Orthorhombic Pd4Ag3AuZn2 from first principles

Pd4Ag3AuZn2 was derived from Pd2Au2Zn (I4/mmm; itself a constructed crystal) by replacing 75% of the Au by Ag in an ordered pattern.

How was it computed?
The geometry is from r2SCAN (our DFT code, 500 eV cutoff) under symmetry constraints. Values from PBEsol (our DFT code), the machine-learned potential PET-OMAD-S and SG4 (VASP) follow a separate relaxation.

Computing times, on virtual CPUs of a shared AMD EPYC server
Method | k-points | One run
r2SCAN (our DFT code) | 8×7×7 | 3.2 min on 1 CPU
PBEsol (our DFT code) | 8×7×7 | 2.5 min on 1 CPU
SG4 (VASP) | 8×7×7 | not given
PET-OMAD-S | n/a | under 1 s on 1 CPU
One run is the wall time to compute the 10-atom cell from scratch, at fixed geometry with those k-points, plus any analysis of its bands, orbitals and charges, which differs between methods.

SG4 is a GGA for solids, built on the semiclassical atom's expansion to fourth order. The density of states is a broadened average over interpolated bands, and can be 20% or more from the value at the Fermi level itself.

Where are the atoms?
data_Pd4Ag3AuZn2
_symmetry_space_group_name_H-M 'Amm2'
_symmetry_Int_Tables_number 38
_cell_length_a 4.152
_cell_length_b 4.155
_cell_length_c 17.93
_cell_angle_alpha 90
_cell_angle_beta 90
_cell_angle_gamma 90
loop_
_atom_site_label
_atom_site_fract_x
_atom_site_fract_y
_atom_site_fract_z
Zn1 0 0 0.0003
Zn2 0.5 0 0.5001
Pd1 0 0 0.4138
Pd2 0.5 0 0.9137
Pd3 0.5 0 0.0862
Pd4 0 0 0.5863
Ag1 0 0 0.1943
Ag2 0.5 0 0.6943
Ag3 0.5 0 0.3053
Au1 0 0 0.8056

What does the calculation predict?
Property | r2SCAN | PBEsol | PET-OMAD-S | SG4
Formation energy (eV/atom) | −0.332 | −0.303 | −0.304 | −0.297
Volume per atom (Å³) | 15.46 | 15.05 | 15.04 | 15.05
Bulk modulus (GPa) | 140 | 155 | 147 | n/a
Density of states within 0.4 eV of E_F (states/eV per atom) | 0.25 | 0.27 | n/a | 0.27
Shear modulus (GPa) | 45 | 49 | 49 | n/a
Debye temperature from elasticity (K) | 265 | 276 | 275 | n/a

It has no band gap in r2SCAN.

What is known of its stability?
At 0 K, PBEsol finds no imaginary vibration at the zone centre. Its r2SCAN energy of mixing from Pd2Au2Zn and Pd2Ag2Zn in the I4/mmm structure is −14 meV/atom.